Relaxed surfaces of ScCsTe2 (R-3m)

Miller indices refer to the conventional cell with roughly a = 4.3 Å, c = 26.7 Å. A slab's termination, or an adsorbate's site, needn't be the most stable one. Unless it was free, the lattice is the bulk crystal's, which may come from another functional.

A (10-14) slab (5 Cs, 5 Sc and 10 Te atoms), relaxed in r2SCAN+rVV10:
20
Lattice="4.3158 0 0 0 10.1027 0 0 0 29.9737" pbc="T T F"
Cs 2.158 3.103 8.076
Te 0 6.299 8.142
Te 0 0.065 8.754
Sc 2.158 8.123 8.809
Te 2.158 8.105 11.608
Sc 0 0.052 11.73
Cs 0 5.021 11.679
Te 2.158 2.022 11.98
Te 0 9.954 14.692
Sc 2.158 1.844 14.987
Cs 2.158 6.895 14.987
Te 0 3.836 15.282
Te 2.158 1.665 17.994
Sc 0 3.635 18.244
Cs 0 8.769 18.295
Te 2.158 5.685 18.366
Te 0 3.623 21.22
Sc 2.158 5.667 21.165
Te 0 7.491 21.832
Cs 2.158 0.585 21.898

A (10-17) slab (12 Cs, 12 Sc and 24 Te atoms), relaxed in r2SCAN+rVV10:
48
Lattice="8.6315 0 0 -2.1579 12.3808 0 0 0 32.2977" pbc="T T F"
Cs 0 8.846 8.042
Te 2.196 6.361 9.301
Te 6.435 6.363 9.304
Te 2.151 2.477 9.691
Te 6.482 2.503 9.696
Sc 4.312 4.416 9.879
Sc 0.004 4.451 9.879
Cs 2.204 11.963 10.71
Cs 6.428 11.954 10.707
Te 4.315 9.132 11.887
Te 0.001 9.15 11.85
Sc 2.169 7.166 12.149
Sc 6.463 7.166 12.146
Te 4.315 5.145 12.582
Te 0.001 5.161 12.581
Cs 2.154 2.205 13.482
Cs 6.478 2.218 13.492
Te 2.16 11.76 14.566
Te 6.472 11.76 14.561
Sc 4.318 9.75 14.8
Sc -0.002 9.765 14.809
Te 2.149 7.758 15.052
Te 6.483 7.755 15.05
Cs 0.003 4.866 16.147
Cs 4.313 4.882 16.151
Te 2.167 1.991 17.246
Te 6.464 1.993 17.247
Sc 2.16 12.363 17.489
Sc 6.471 12.379 17.498
Te -0.002 10.369 17.732
Te 4.318 10.369 17.737
Cs 2.162 7.543 18.816
Cs 6.469 7.531 18.806
Te 0.001 4.603 19.716
Te 4.314 4.587 19.717
Sc 2.147 2.582 20.149
Sc 6.484 2.582 20.152
Te 0.001 0.616 20.41
Te 4.315 0.598 20.448
Cs -0.046 10.166 21.588
Cs 4.362 10.174 21.591
Sc 0.004 5.333 22.418
Sc 4.312 5.297 22.419
Te 6.465 7.245 22.602
Te 2.165 7.271 22.606
Te 2.119 3.387 22.997
Te 6.512 3.385 22.994
Cs 4.316 0.902 24.255

A (10-11) slab (8 Cs, 8 Sc and 16 Te atoms), relaxed in r2SCAN+rVV10 with the first 14 atoms held:
32
Lattice="8.6315 0 0 -2.1579 8.8759 0 0 0 31.1822" pbc="T T F"
Te 2.158 7.641 12.732
Te 6.474 7.641 12.732
Sc 2.158 0.525 13.741
Sc 6.474 0.525 13.741
Te 0 2.284 14.75
Te 4.316 2.284 14.75
Cs 2.158 5.225 15.591
Cs 6.474 5.225 15.591
Te 0 8.166 16.432
Te 4.316 8.166 16.432
Sc 0 1.049 17.441
Sc 4.316 1.049 17.441
Te 2.158 2.808 18.45
Te 6.474 2.808 18.45
Cs 2.152 4.586 7.737
Te 0.004 7.4 8.852
Te 4.316 7.373 8.867
Sc 2.167 8.769 10.173
Sc 6.467 8.761 10.171
Te 2.154 1.81 10.937
Te 6.481 1.751 11.004
Cs -0.056 4.732 11.608
Cs 4.372 4.716 11.628
Cs 0.056 5.718 19.574
Cs 4.26 5.734 19.554
Te 6.478 8.639 20.245
Te 2.151 8.698 20.178
Sc 2.164 1.688 21.011
Sc 6.464 1.681 21.009
Te -0.004 3.049 22.331
Te 4.316 3.077 22.316
Cs 6.48 5.864 23.445

A (21-34) slab (8 Cs, 8 Sc and 16 Te atoms), relaxed in r2SCAN+rVV10:
32
Lattice="9.1344 0 0 2.0391 11.2349 0 0 0 26.2993" pbc="T T F"
Cs 4.433 1.568 7.777
Te 9.167 9.791 8.023
Te 2.05 4.792 8.331
Sc 10.32 7.375 8.894
Cs 5.608 5.724 9.237
Te 7.833 2.556 9.459
Sc 10.884 11.179 9.933
Te 3.339 8.653 10.023
Sc 0.921 3.929 10.932
Cs 6.702 9.719 10.868
Te 2.15 1.263 10.998
Te 8.848 6.657 11.149
Cs 5.622 2.388 12.36
Te 9.886 10.564 12.505
Te 3.189 5.196 12.561
Sc 2.05 7.844 12.614
Sc 1.008 0.719 13.685
Te 9.004 3.368 13.739
Te 4.347 9.234 13.794
Cs 6.571 6.175 13.939
Te 3.345 1.906 15.15
Te 10.043 7.3 15.301
Sc 2.138 4.634 15.367
Cs 7.53 10.079 15.432
Te 10.893 11.145 16.276
Sc 3.348 8.619 16.366
Te 4.36 6.007 16.84
Cs 6.586 2.839 17.062
Sc 1.873 1.188 17.405
Te 1.009 3.771 17.968
Te 5.065 10.006 18.276
Cs 7.76 6.995 18.522
